Relaxed structures: P213 CoSi(100) on Pnma BiF3(100)

5 cells of CoSi(100) on 3 of BiF3(100), with [010] along [001]; the film is strained by −0.1% and −2.0% in the plane and +1.1% along its normal. The learned potential PET-MAD placed the film on the substrate, for up to three pairs of terminations. DFT then relaxed up to 6 Å on each side of the interface, with the rest of the substrate held and the rest of the film rigid, and the same atoms of each slab alone.

The interface (36 Bi, 60 Co, 108 F and 60 Si atoms), relaxed in r2SCAN+rVV10:
264
Lattice="4.3694 0 0 0 21.4383 0 0 0 48" pbc="T T F"
F 2.31 1.78 7.023
F 2.31 8.926 7.023
F 2.31 16.073 7.023
Bi 4.094 1.781 8.185
Bi 4.094 8.927 8.185
Bi 4.094 16.073 8.185
F 0.428 4.011 8.267
F 0.437 6.704 8.263
F 0.428 11.158 8.267
F 0.437 13.851 8.263
F 0.428 18.304 8.267
F 0.437 20.997 8.263
F 2.664 0.524 9.467
F 2.661 3.041 9.466
F 2.664 7.671 9.467
F 2.661 10.187 9.466
F 2.664 14.817 9.467
F 2.661 17.333 9.466
Bi 1.617 5.353 9.57
Bi 1.617 12.499 9.57
Bi 1.617 19.645 9.57
F 0.304 1.781 10.501
F 0.304 8.927 10.501
F 0.304 16.073 10.501
F 4.081 5.359 10.639
F 4.081 12.505 10.639
F 4.081 19.651 10.639
Bi 2.443 1.782 11.466
Bi 2.443 8.929 11.466
Bi 2.443 16.075 11.466
F 1.73 4.055 11.639
F 1.735 6.655 11.641
F 1.73 11.201 11.639
F 1.735 13.801 11.641
F 1.73 18.348 11.639
F 1.735 20.947 11.641
F 3.943 0.486 12.849
F 3.943 3.087 12.849
F 3.943 7.632 12.849
F 3.943 10.233 12.849
F 3.943 14.778 12.849
F 3.943 17.379 12.849
Bi 0.295 5.36 13.076
Bi 0.295 12.506 13.076
Bi 0.295 19.652 13.076
F 1.885 1.786 13.863
F 1.885 8.933 13.863
F 1.885 16.079 13.863
F 2.485 5.36 14.057
F 2.485 12.506 14.057
F 2.485 19.652 14.057
Bi 4.074 1.786 14.844
Bi 4.074 8.933 14.844
Bi 4.074 16.079 14.844
F 0.427 4.059 15.071
F 0.427 6.66 15.071
F 0.427 11.205 15.071
F 0.427 13.806 15.071
F 0.427 18.351 15.071
F 0.427 20.952 15.071
F 2.611 0.486 16.24
F 2.611 3.087 16.24
F 2.611 7.632 16.24
F 2.611 10.233 16.24
F 2.611 14.778 16.24
F 2.611 17.379 16.24
Bi 1.89 5.36 16.467
Bi 1.89 12.506 16.467
Bi 1.89 19.652 16.467
F 0.3 1.786 17.253
F 0.3 8.933 17.253
F 0.3 16.079 17.253
F 4.069 5.36 17.448
F 4.069 12.506 17.448
F 4.069 19.652 17.448
Bi 2.48 1.786 18.234
Bi 2.48 8.933 18.234
Bi 2.48 16.079 18.234
F 1.758 4.059 18.461
F 1.758 6.66 18.461
F 1.758 11.205 18.461
F 1.758 13.806 18.461
F 1.758 18.351 18.461
F 1.758 20.952 18.461
F 3.943 0.486 19.63
F 3.943 3.087 19.63
F 3.943 7.632 19.63
F 3.943 10.233 19.63
F 3.943 14.778 19.63
F 3.943 17.379 19.63
Bi 0.295 5.36 19.857
Bi 0.295 12.506 19.857
Bi 0.295 19.652 19.857
F 1.885 1.786 20.644
F 1.885 8.933 20.644
F 1.885 16.079 20.644
F 2.485 5.36 20.838
F 2.485 12.506 20.838
F 2.485 19.652 20.838
Bi 4.074 1.786 21.625
Bi 4.074 8.933 21.625
Bi 4.074 16.079 21.625
F 0.463 4.053 21.839
F 0.474 6.674 21.823
F 0.413 11.174 21.792
F 0.453 13.876 21.796
F 0.426 18.351 21.834
F 0.443 20.939 21.845
F 2.502 10.164 22.742
F 2.644 0.428 22.977
F 2.611 3 23.023
F 2.578 17.378 23.135
Bi 1.924 5.376 23.197
Bi 1.89 19.706 23.206
Bi 2.03 12.246 23.276
F 2.636 14.816 23.251
F 2.533 7.569 23.494
F 0.272 1.753 23.994
F 4.298 12.462 24.01
F 4.269 5.441 24.068
F 0.143 9.286 24.141
F 0.308 16.197 24.098
F 4.039 19.597 24.184
Bi 2.674 2.017 25.087
F 2.039 4.124 25.113
F 2.262 11.006 25.117
Bi 2.616 16.002 25.063
F 1.606 21.002 25.158
Bi 2.953 8.813 25.516
F 1.767 18.508 25.485
F 2.112 13.796 25.629
F 4.237 3.064 26.096
F 0.308 7.599 26.095
F 4.264 15.052 26.329
Bi 0.135 19.763 26.445
F 2.457 6.275 26.535
Bi 0.107 5.296 26.822
Bi 4.163 12.851 26.795
F 4.014 17.619 27.042
F 4.098 0.526 27.075
F 4.042 9.854 27.174
F 2.043 3.253 27.473
F 1.954 11.769 27.481
F 2.092 20.334 27.519
Si 1.98 3.793 29.067
Co 4.101 8.999 29.071
Si 1.943 12.374 29.119
Co 4.091 17.489 29.078
Co 4.144 0.352 29.151
Si 1.956 8.159 29.176
Si 1.936 16.686 29.228
Si 1.975 20.985 29.171
Co 4.153 4.709 29.284
Co 4.106 13.212 29.261
Si 4.266 2.506 29.838
Si 4.234 6.835 29.777
Si 4.206 15.347 29.791
Si 4.234 11.086 29.935
Si 4.247 19.631 29.874
Co 2.009 5.94 30.035
Co 1.984 14.502 30.039
Co 2.024 1.657 30.099
Co 1.996 10.254 30.133
Co 2.003 18.803 30.105
Si 0.676 0.363 31.33
Co 2.926 3.775 31.328
Co 2.95 8.084 31.279
Si 0.681 8.933 31.334
Co 2.945 16.649 31.293
Si 0.672 17.508 31.335
Co 2.938 20.928 31.304
Si 0.716 4.64 31.369
Co 2.898 12.364 31.364
Si 0.685 13.222 31.383
Si 2.921 5.973 32.144
Si 2.909 1.684 32.187
Co 0.775 2.554 32.241
Co 0.781 6.85 32.219
Si 2.898 10.265 32.209
Si 2.905 14.551 32.163
Co 0.769 15.426 32.227
Si 2.901 18.84 32.195
Co 0.762 19.71 32.231
Co 0.76 11.131 32.26
Co 4.228 0.396 33.524
Co 4.227 4.688 33.525
Co 4.226 8.967 33.521
Co 4.22 13.265 33.538
Co 4.224 17.546 33.525
Si 2.096 3.832 33.573
Si 2.091 8.115 33.568
Si 2.086 12.411 33.587
Si 2.088 16.692 33.571
Si 2.091 20.983 33.569
Co 2.042 1.64 34.444
Si 4.277 2.505 34.397
Co 2.042 5.927 34.444
Si 4.277 6.792 34.397
Co 2.042 10.215 34.444
Si 4.277 11.08 34.397
Co 2.042 14.503 34.444
Si 4.277 15.368 34.397
Co 2.042 18.79 34.444
Si 4.277 19.655 34.397
Co 2.951 3.785 35.733
Co 2.951 8.072 35.733
Co 2.951 12.36 35.733
Co 2.951 16.648 35.733
Co 2.951 20.936 35.733
Si 0.715 0.363 35.78
Si 0.715 4.651 35.78
Si 0.715 8.938 35.78
Si 0.715 13.226 35.78
Si 0.715 17.514 35.78
Si 2.9 1.691 36.601
Co 0.764 2.548 36.638
Si 2.9 5.979 36.601
Co 0.764 6.836 36.638
Si 2.9 10.266 36.601
Co 0.764 11.123 36.638
Si 2.9 14.554 36.601
Co 0.764 15.411 36.638
Si 2.9 18.842 36.601
Co 0.764 19.699 36.638
Co 4.222 0.409 37.903
Co 4.222 4.697 37.903
Co 4.222 8.984 37.903
Co 4.222 13.272 37.903
Co 4.222 17.559 37.903
Si 2.081 3.832 37.979
Si 2.081 8.12 37.979
Si 2.081 12.407 37.979
Si 2.081 16.695 37.979
Si 2.081 20.983 37.979
Co 2.048 1.642 38.793
Si 4.279 2.501 38.81
Co 2.048 5.93 38.793
Si 4.279 6.788 38.81
Co 2.048 10.217 38.793
Si 4.279 11.076 38.81
Co 2.048 14.505 38.793
Si 4.279 15.364 38.81
Co 2.048 18.793 38.793
Si 4.279 19.651 38.81
Co 2.953 3.829 40.074
Co 2.953 8.117 40.074
Co 2.953 12.404 40.074
Co 2.953 16.692 40.074
Co 2.953 20.98 40.074
Si 0.729 0.379 40.294
Si 0.729 4.666 40.294
Si 0.729 8.954 40.294
Si 0.729 13.241 40.294
Si 0.729 17.529 40.294
Co 0.787 2.52 40.909
Co 0.787 6.808 40.909
Co 0.787 11.095 40.909
Co 0.787 15.383 40.909
Co 0.787 19.67 40.909
Si 2.974 1.721 40.976
Si 2.974 6.008 40.976
Si 2.974 10.296 40.976
Si 2.974 14.584 40.976
Si 2.974 18.871 40.976

The strained slab of P213 CoSi(100) alone (60 Co and 60 Si atoms), relaxed in r2SCAN+rVV10:
120
Lattice="4.3694 0 0 0 21.4383 0 0 0 25.6" pbc="T T F"
Co 4.151 0.323 6.946
Si 1.962 3.814 6.91
Co 4.151 4.61 6.946
Si 1.962 8.102 6.91
Co 4.152 8.898 6.946
Si 1.962 12.389 6.91
Co 4.151 13.185 6.946
Si 1.962 16.677 6.91
Co 4.151 17.473 6.946
Si 1.962 20.965 6.91
Si 4.217 2.461 7.586
Si 4.217 6.749 7.586
Si 4.217 11.037 7.586
Si 4.217 15.324 7.586
Si 4.217 19.612 7.586
Co 1.996 1.641 7.767
Co 1.996 5.929 7.767
Co 1.996 10.216 7.767
Co 1.996 14.504 7.767
Co 1.996 18.792 7.767
Si 0.671 0.316 9.065
Co 2.894 3.747 9.053
Si 0.671 4.603 9.065
Co 2.895 8.034 9.053
Si 0.671 8.891 9.065
Co 2.894 12.322 9.053
Si 0.671 13.179 9.065
Co 2.894 16.61 9.053
Si 0.671 17.466 9.065
Co 2.894 20.897 9.053
Si 2.873 1.645 9.896
Co 0.733 2.508 9.945
Si 2.873 5.933 9.896
Co 0.733 6.796 9.945
Si 2.873 10.221 9.896
Co 0.733 11.083 9.945
Si 2.873 14.508 9.896
Co 0.733 15.371 9.945
Si 2.873 18.796 9.896
Co 0.733 19.659 9.945
Co 4.196 0.358 11.242
Co 4.196 4.646 11.241
Co 4.196 8.933 11.242
Co 4.196 13.221 11.242
Co 4.196 17.509 11.241
Si 2.056 3.792 11.286
Si 2.056 8.079 11.286
Si 2.056 12.367 11.286
Si 2.056 16.655 11.286
Si 2.056 20.942 11.286
Si 4.243 2.467 12.11
Si 4.243 6.755 12.11
Si 4.243 11.042 12.11
Si 4.243 15.33 12.11
Si 4.243 19.617 12.11
Co 2.008 1.602 12.157
Co 2.008 5.89 12.157
Co 2.008 10.177 12.157
Co 2.008 14.465 12.157
Co 2.008 18.753 12.157
Co 2.917 3.747 13.445
Co 2.917 8.035 13.445
Co 2.917 12.322 13.445
Co 2.917 16.61 13.445
Co 2.917 20.898 13.445
Si 0.681 0.325 13.493
Si 0.681 4.613 13.493
Si 0.681 8.9 13.493
Si 0.681 13.188 13.493
Si 0.681 17.476 13.493
Si 2.866 1.653 14.314
Si 2.866 5.941 14.314
Si 2.866 10.229 14.314
Si 2.866 14.516 14.314
Si 2.866 18.804 14.314
Co 0.73 2.51 14.351
Co 0.73 6.798 14.351
Co 0.73 11.085 14.351
Co 0.73 15.373 14.351
Co 0.73 19.661 14.351
Co 4.188 0.371 15.616
Co 4.188 4.659 15.616
Co 4.188 8.946 15.616
Co 4.188 13.234 15.616
Co 4.188 17.522 15.616
Si 2.047 3.794 15.692
Si 2.047 8.082 15.692
Si 2.047 12.369 15.692
Si 2.047 16.657 15.692
Si 2.047 20.945 15.692
Co 2.014 1.604 16.506
Si 4.245 2.463 16.523
Co 2.014 5.892 16.506
Si 4.245 6.75 16.523
Co 2.014 10.18 16.506
Si 4.245 11.038 16.523
Co 2.014 14.467 16.506
Si 4.245 15.326 16.523
Co 2.014 18.755 16.506
Si 4.245 19.613 16.523
Co 2.918 3.791 17.787
Co 2.918 8.079 17.787
Co 2.918 12.366 17.787
Co 2.918 16.654 17.787
Co 2.918 20.942 17.787
Si 0.694 0.341 18.007
Si 0.694 4.628 18.007
Si 0.694 8.916 18.007
Si 0.694 13.204 18.007
Si 0.694 17.491 18.007
Co 0.752 2.482 18.622
Co 0.752 6.77 18.622
Co 0.752 11.057 18.622
Co 0.752 15.345 18.622
Co 0.752 19.633 18.622
Si 2.939 1.683 18.689
Si 2.939 5.97 18.689
Si 2.939 10.258 18.689
Si 2.939 14.546 18.689
Si 2.939 18.833 18.689

The interface (36 Bi, 60 Co, 108 F and 60 Si atoms), relaxed in r2SCAN+rVV10:
264
Lattice="4.3694 0 0 0 21.4383 0 0 0 48" pbc="T T F"
F 2.811 0.297 7.382
F 2.796 3.282 7.375
F 2.811 7.443 7.382
F 2.796 10.428 7.375
F 2.811 14.589 7.382
F 2.796 17.574 7.375
Bi 1.998 5.362 7.852
Bi 1.998 12.508 7.852
Bi 1.998 19.654 7.852
F 0.526 1.796 8.457
F 0.526 8.943 8.457
F 0.526 16.089 8.457
F 4.034 5.355 8.596
F 4.034 12.501 8.596
F 4.034 19.648 8.596
Bi 2.782 1.791 9.103
Bi 2.782 8.937 9.103
Bi 2.782 16.083 9.103
F 1.818 4.114 9.615
F 1.814 6.609 9.616
F 1.818 11.26 9.615
F 1.814 13.755 9.616
F 1.818 18.406 9.615
F 1.814 20.901 9.616
F 3.972 0.442 10.837
F 3.977 3.136 10.837
F 3.972 7.588 10.837
F 3.977 10.282 10.837
F 3.972 14.734 10.837
F 3.977 17.428 10.837
Bi 0.252 5.361 11.151
Bi 0.252 12.507 11.151
Bi 0.252 19.653 11.151
F 1.942 1.787 11.919
F 1.942 8.933 11.919
F 1.942 16.079 11.919
F 2.495 5.36 12.062
F 2.495 12.506 12.062
F 2.495 19.652 12.062
Bi 4.074 1.786 12.836
Bi 4.074 8.933 12.836
Bi 4.074 16.079 12.836
F 0.427 4.059 13.063
F 0.427 6.66 13.063
F 0.427 11.205 13.063
F 0.427 13.806 13.063
F 0.427 18.351 13.063
F 0.427 20.952 13.063
F 2.611 0.486 14.231
F 2.611 3.087 14.231
F 2.611 7.632 14.231
F 2.611 10.233 14.231
F 2.611 14.778 14.231
F 2.611 17.379 14.231
Bi 1.89 5.36 14.458
Bi 1.89 12.506 14.458
Bi 1.89 19.652 14.458
F 0.3 1.786 15.245
F 0.3 8.933 15.245
F 0.3 16.079 15.245
F 4.069 5.36 15.439
F 4.069 12.506 15.439
F 4.069 19.652 15.439
Bi 2.48 1.786 16.226
Bi 2.48 8.933 16.226
Bi 2.48 16.079 16.226
F 1.758 4.059 16.453
F 1.758 6.66 16.453
F 1.758 11.205 16.453
F 1.758 13.806 16.453
F 1.758 18.351 16.453
F 1.758 20.952 16.453
F 3.943 0.486 17.622
F 3.943 3.087 17.622
F 3.943 7.632 17.622
F 3.943 10.233 17.622
F 3.943 14.778 17.622
F 3.943 17.379 17.622
Bi 0.295 5.36 17.849
Bi 0.295 12.506 17.849
Bi 0.295 19.652 17.849
F 1.885 1.786 18.635
F 1.885 8.933 18.635
F 1.885 16.079 18.635
F 2.485 5.36 18.83
F 2.485 12.506 18.83
F 2.485 19.652 18.83
Bi 4.074 1.786 19.616
Bi 4.074 8.933 19.616
Bi 4.074 16.079 19.616
F 0.427 4.059 19.843
F 0.427 6.66 19.843
F 0.427 11.205 19.843
F 0.427 13.806 19.843
F 0.427 18.351 19.843
F 0.427 20.952 19.843
F 2.611 0.486 21.012
F 2.611 3.087 21.012
F 2.611 7.632 21.012
F 2.611 10.233 21.012
F 2.611 14.778 21.012
F 2.611 17.379 21.012
Bi 1.89 5.36 21.239
Bi 1.89 12.506 21.239
Bi 1.89 19.652 21.239
F 0.293 1.774 21.976
F 0.305 8.932 22.022
F 0.296 16.078 22.03
F 4.112 5.378 22.183
F 4.056 12.508 22.238
F 4.094 19.633 22.173
Bi 2.486 8.864 22.947
Bi 2.443 16.134 22.935
Bi 2.554 1.786 22.967
F 1.784 4.077 23.204
F 1.782 6.734 23.182
F 1.651 13.825 23.246
F 1.745 18.26 23.174
F 1.79 20.937 23.195
F 1.68 11.21 23.253
F 4.012 0.476 24.271
F 4.003 3.119 24.272
F 3.987 7.642 24.367
F 3.946 17.345 24.409
F 3.969 10.229 24.494
F 3.916 14.801 24.524
Bi 0.439 12.486 24.741
Bi 0.387 19.76 24.744
Bi 0.405 5.248 24.75
F 1.943 1.745 25.497
F 2.572 5.388 25.502
F 1.824 8.856 25.533
F 2.543 19.613 25.464
F 2.41 12.498 25.615
F 1.751 16.181 25.551
Bi 4.119 8.825 26.288
Bi 4.038 16.176 26.278
Bi 4.304 1.775 26.392
F 0.578 3.943 26.533
F 0.491 21.021 26.538
F 0.388 14.092 26.831
F 0.352 18.372 26.788
F 0.351 6.614 26.873
F 0.341 10.942 26.895
Co 0.19 5.977 28.793
Co 0.222 10.222 28.824
Co 0.211 14.432 28.843
Co 0.166 18.703 28.799
Si 2.331 0.835 28.925
Si 2.4 5.149 28.878
Co 0.159 1.634 28.959
Si 2.398 9.411 28.963
Si 2.413 13.645 28.963
Si 2.369 17.98 28.962
Si 0.266 3.806 29.514
Si 0.25 20.884 29.547
Si 0.289 8.076 29.639
Si 0.285 16.579 29.617
Si 0.29 12.331 29.653
Co 2.44 15.797 29.738
Co 2.404 2.969 29.757
Co 2.436 7.259 29.787
Co 2.438 11.527 29.806
Co 2.411 20.103 29.775
Co 3.367 5.099 30.998
Si 1.11 5.937 31.038
Co 3.364 9.386 31.044
Co 3.348 17.939 31.024
Si 1.083 18.806 31.049
Co 3.316 0.785 31.057
Si 1.098 1.65 31.085
Si 1.111 10.231 31.082
Co 3.356 13.672 31.056
Si 1.112 14.513 31.06
Si 3.314 2.988 31.872
Co 1.173 3.854 31.936
Si 3.316 7.273 31.904
Co 1.172 8.133 31.947
Si 3.313 11.566 31.921
Si 3.308 15.846 31.903
Co 1.172 16.704 31.929
Si 3.301 20.131 31.9
Co 1.158 20.987 31.944
Co 1.167 12.422 31.956
Co 0.255 1.694 33.242
Co 0.266 5.978 33.233
Co 0.266 10.265 33.245
Co 0.269 14.56 33.239
Co 0.261 18.84 33.235
Si 2.487 0.839 33.285
Si 2.498 5.125 33.277
Si 2.495 9.412 33.291
Si 2.496 13.705 33.291
Si 2.49 17.99 33.283
Si 0.312 3.801 34.108
Si 0.312 8.089 34.108
Si 0.312 12.377 34.108
Si 0.312 16.665 34.108
Si 0.312 20.952 34.108
Co 2.447 2.937 34.155
Co 2.447 7.224 34.155
Co 2.447 11.512 34.155
Co 2.447 15.8 34.155
Co 2.447 20.087 34.155
Co 3.356 0.794 35.444
Co 3.356 5.082 35.444
Co 3.356 9.369 35.444
Co 3.356 13.657 35.444
Co 3.356 17.945 35.444
Si 1.12 1.66 35.491
Si 1.12 5.947 35.491
Si 1.12 10.235 35.491
Si 1.12 14.523 35.491
Si 1.12 18.81 35.491
Si 3.305 2.988 36.312
Co 1.169 3.845 36.35
Si 3.305 7.275 36.312
Co 1.169 8.132 36.35
Si 3.305 11.563 36.312
Co 1.169 12.42 36.35
Si 3.305 15.851 36.312
Co 1.169 16.708 36.35
Si 3.305 20.138 36.312
Co 1.169 20.995 36.35
Co 0.258 1.706 37.614
Co 0.258 5.993 37.614
Co 0.258 10.281 37.614
Co 0.258 14.569 37.614
Co 0.258 18.856 37.614
Si 2.486 0.841 37.69
Si 2.486 5.129 37.69
Si 2.486 9.416 37.69
Si 2.486 13.704 37.69
Si 2.486 17.992 37.69
Co 2.453 2.939 38.504
Si 0.315 3.797 38.522
Co 2.453 7.226 38.504
Si 0.315 8.085 38.522
Co 2.453 11.514 38.504
Si 0.315 12.373 38.522
Co 2.453 15.802 38.504
Si 0.315 16.66 38.522
Co 2.453 20.09 38.504
Si 0.315 20.948 38.522
Co 3.358 0.838 39.785
Co 3.358 5.126 39.785
Co 3.358 9.414 39.785
Co 3.358 13.701 39.785
Co 3.358 17.989 39.785
Si 1.133 1.675 40.005
Si 1.133 5.963 40.005
Si 1.133 10.25 40.005
Si 1.133 14.538 40.005
Si 1.133 18.826 40.005
Co 1.192 3.816 40.62
Co 1.192 8.104 40.62
Co 1.192 12.392 40.62
Co 1.192 16.68 40.62
Co 1.192 20.967 40.62
Si 3.379 3.017 40.687
Si 3.379 7.305 40.687
Si 3.379 11.593 40.687
Si 3.379 15.88 40.687
Si 3.379 20.168 40.687
